Relaxed surfaces of YNi7O12 (Im-3)

Miller indices refer to the conventional cell with roughly a = 7.2 Å. A slab's termination, or an adsorbate's site, needn't be the most stable one. Unless it was free, the lattice is the bulk crystal's, which may come from another functional.

A (110) slab with H2O added as an adsorbate (H2Ni28O49Y4, net moment 25.1 μB), relaxed in r2SCAN with the first 42 atoms held:
83
Lattice="6.1904 0 0 -2.0635 11.6728 0 0 0 25.4089" pbc="T T F"
O 4.688 4.891 6.467
O 0.257 2.607 6.633
O -0.692 8.158 6.873
O 3.46 2.499 7.118
O 2.596 6.196 7.181
O 0.454 0.221 7.345
Ni 5.144 1.457 7.318
Ni 3.141 4.312 7.319
Ni 0.982 7.293 7.27
Ni -1.191 9.926 7.315
Ni 1.882 1.472 7.356
Ni 0.027 4.264 7.378
Ni 4.403 6.533 7.465
O 3.877 0.174 8.002
O -0.061 5.962 8.193
Ni 1.714 10.048 8.156
O 1.554 4.036 8.35
O 3.478 9.829 8.396
O 1.475 8.288 8.848
O -0.026 10.282 8.837
O 5.615 2.264 9.053
O 4.011 4.562 9.065
O 1.868 1.369 9.246
O 3.972 7.198 9.185
Y 0 0 9.898
Ni 3.095 0 9.898
Ni 1.032 2.918 9.898
Ni 4.127 2.918 9.898
Ni -1.032 5.836 9.898
Y 2.063 5.836 9.898
Ni 0 8.755 9.898
Ni 3.095 8.755 9.898
O 0.072 4.428 10.572
O 2.135 10.264 10.572
O 4.199 1.288 10.78
O 2.614 3.529 10.78
O 0.072 7.124 10.78
O -1.513 9.366 10.78
O 0.55 1.918 11.454
O 4.055 5.716 11.454
O 2.614 7.754 11.454
O -0.072 11.552 11.454
O 3.62 11.309 12.248
Ni 2.05 1.468 12.382
Ni 5.181 1.471 12.424
Ni 3.081 4.41 12.448
Ni 4.135 7.292 12.398
Ni -1.005 10.244 12.433
Ni 2.115 10.255 12.447
O 4.655 3.307 12.483
Ni -0.029 4.376 12.471
O 1.482 5.482 12.497
Ni 1.053 7.352 12.452
O 0.582 9.198 12.621
O 3.567 0.998 13.311
O 2.032 3.043 13.337
O -0.523 6.884 13.329
O 4.198 8.896 13.313
O 3.586 5.466 14.036
O -0.155 1.625 14.181
O 1.923 7.614 14.243
O -0.602 11.027 14.171
O 2.163 10.295 14.321
O -0.235 4.265 14.354
Ni 3.051 0.053 14.916
Y 3.978 2.789 14.856
Ni -1.023 5.922 14.917
Ni 1.989 5.868 14.898
Y -0.132 8.699 14.919
Ni 3.185 8.789 14.945
Ni 1.029 2.936 14.951
Ni 3.973 11.607 15.024
O 2.182 1.589 15.618
O 2.189 4.184 15.627
O 4.331 7.463 15.639
O 0.466 6.426 15.782
O 4.513 0.612 15.873
O 4.153 9.983 15.914
O 0.242 2.903 16.705
O 0.729 10.25 16.71
O 5.246 3.328 16.839
H 1.575 10.672 16.963
H 0.031 10.581 17.289

A (110) slab with H2O added as an adsorbate (H2Ni28O49Y4, net moment 25 μB), relaxed in r2SCAN with the first 42 atoms held:
83
Lattice="6.1904 0 0 -2.0635 11.6728 0 0 0 25.4089" pbc="T T F"
O 4.688 4.891 6.467
O 0.257 2.607 6.633
O -0.692 8.158 6.873
O 3.46 2.499 7.118
O 2.596 6.196 7.181
O 0.454 0.221 7.345
Ni 5.144 1.457 7.318
Ni 3.141 4.312 7.319
Ni 0.982 7.293 7.27
Ni -1.191 9.926 7.315
Ni 1.882 1.472 7.356
Ni 0.027 4.264 7.378
Ni 4.403 6.533 7.465
O 3.877 0.174 8.002
O -0.061 5.962 8.193
Ni 1.714 10.048 8.156
O 1.554 4.036 8.35
O 3.478 9.829 8.396
O 1.475 8.288 8.848
O -0.026 10.282 8.837
O 5.615 2.264 9.053
O 4.011 4.562 9.065
O 1.868 1.369 9.246
O 3.972 7.198 9.185
Y 0 0 9.898
Ni 3.095 0 9.898
Ni 1.032 2.918 9.898
Ni 4.127 2.918 9.898
Ni -1.032 5.836 9.898
Y 2.063 5.836 9.898
Ni 0 8.755 9.898
Ni 3.095 8.755 9.898
O 0.072 4.428 10.572
O 2.135 10.264 10.572
O 4.199 1.288 10.78
O 2.614 3.529 10.78
O 0.072 7.124 10.78
O -1.513 9.366 10.78
O 0.55 1.918 11.454
O 4.055 5.716 11.454
O 2.614 7.754 11.454
O -0.072 11.552 11.454
O 3.616 11.308 12.259
Ni 2.051 1.47 12.375
Ni 5.186 1.461 12.425
Ni 3.093 4.398 12.443
Ni 1.054 7.331 12.444
Ni 4.142 7.313 12.379
Ni -0.999 10.241 12.448
Ni 2.107 10.249 12.448
O 4.672 3.293 12.476
Ni -0.009 4.359 12.465
O 1.495 5.47 12.467
O 0.584 9.177 12.62
O 3.57 1.011 13.298
O 2.028 3.04 13.336
O -0.532 6.877 13.332
O 4.19 8.902 13.316
O 3.608 5.262 14.131
O -0.146 1.595 14.178
O 1.974 7.525 14.166
O -0.578 10.99 14.22
O -0.193 4.245 14.349
O 2.126 10.288 14.319
Y 3.969 2.832 14.846
Ni 3.076 0.076 14.902
Ni 2.001 5.802 14.911
Ni -1.008 5.886 14.916
Y -0.122 8.654 14.924
Ni 3.15 8.749 14.937
Ni 1.027 2.898 14.956
Ni 3.979 11.575 15.035
O 2.212 1.577 15.61
O 4.324 7.412 15.63
O 2.142 4.143 15.697
O 0.485 6.428 15.771
O 4.52 0.592 15.857
O 4.135 9.942 15.916
O 0.217 2.832 16.702
O 1.611 9.019 16.724
O 5.245 3.313 16.84
H 2.276 9.712 16.912
H 1.744 8.303 17.358

A (110) slab with NH3 added as an adsorbate (H3NNi28O48Y4, net moment 25.1 μB), relaxed in r2SCAN with the first 42 atoms held:
84
Lattice="6.1904 0 0 -2.0635 11.6728 0 0 0 25.4089" pbc="T T F"
O 4.688 4.891 6.467
O 0.257 2.607 6.633
O -0.692 8.158 6.873
O 3.46 2.499 7.118
O 2.596 6.196 7.181
O 0.454 0.221 7.345
Ni 5.144 1.457 7.318
Ni 3.141 4.312 7.319
Ni 0.982 7.293 7.27
Ni -1.191 9.926 7.315
Ni 1.882 1.472 7.356
Ni 0.027 4.264 7.378
Ni 4.403 6.533 7.465
O 3.877 0.174 8.002
O -0.061 5.962 8.193
Ni 1.714 10.048 8.156
O 1.554 4.036 8.35
O 3.478 9.829 8.396
O 1.475 8.288 8.848
O -0.026 10.282 8.837
O 5.615 2.264 9.053
O 4.011 4.562 9.065
O 1.868 1.369 9.246
O 3.972 7.198 9.185
Y 0 0 9.898
Ni 3.095 0 9.898
Ni 1.032 2.918 9.898
Ni 4.127 2.918 9.898
Ni -1.032 5.836 9.898
Y 2.063 5.836 9.898
Ni 0 8.755 9.898
Ni 3.095 8.755 9.898
O 0.072 4.428 10.572
O 2.135 10.264 10.572
O 4.199 1.288 10.78
O 2.614 3.529 10.78
O 0.072 7.124 10.78
O -1.513 9.366 10.78
O 0.55 1.918 11.454
O 4.055 5.716 11.454
O 2.614 7.754 11.454
O -0.072 11.552 11.454
Ni 2.035 1.447 12.426
Ni 5.167 1.466 12.441
Ni 3.097 4.404 12.443
O 1.51 5.46 12.422
Ni 1.064 7.311 12.427
Ni 4.138 7.295 12.379
Ni -1.015 10.243 12.425
O 3.581 11.285 12.445
O 4.663 3.308 12.502
Ni -0.008 4.374 12.462
O 0.549 9.154 12.516
Ni 2.057 10.221 12.481
O -0.524 6.85 13.309
O 4.208 8.89 13.311
O 3.545 0.934 13.381
O 2.082 3.048 13.36
O -0.041 1.66 14.133
O 3.615 5.336 14.112
O 1.983 7.543 14.185
O -0.541 11.067 14.161
O -0.161 4.292 14.352
O 1.907 10.1 14.396
Y 4.021 2.858 14.828
Y -0.11 8.667 14.775
Ni 2.024 5.844 14.942
Ni -0.996 5.921 14.93
Ni 3.177 8.771 14.937
Ni 4.056 11.654 14.94
Ni 3.09 0.048 14.99
Ni 1.077 2.963 14.972
O 2.258 1.655 15.634
O 4.344 7.46 15.628
O 2.198 4.19 15.722
O 4.621 0.668 15.759
O 0.494 6.477 15.779
O 4.179 10.008 15.818
O 0.25 2.887 16.709
O 5.261 3.341 16.838
N 0.561 11.009 16.798
H -0.349 10.547 16.903
H 2.565 0.248 17.248
H 1.326 10.495 17.223
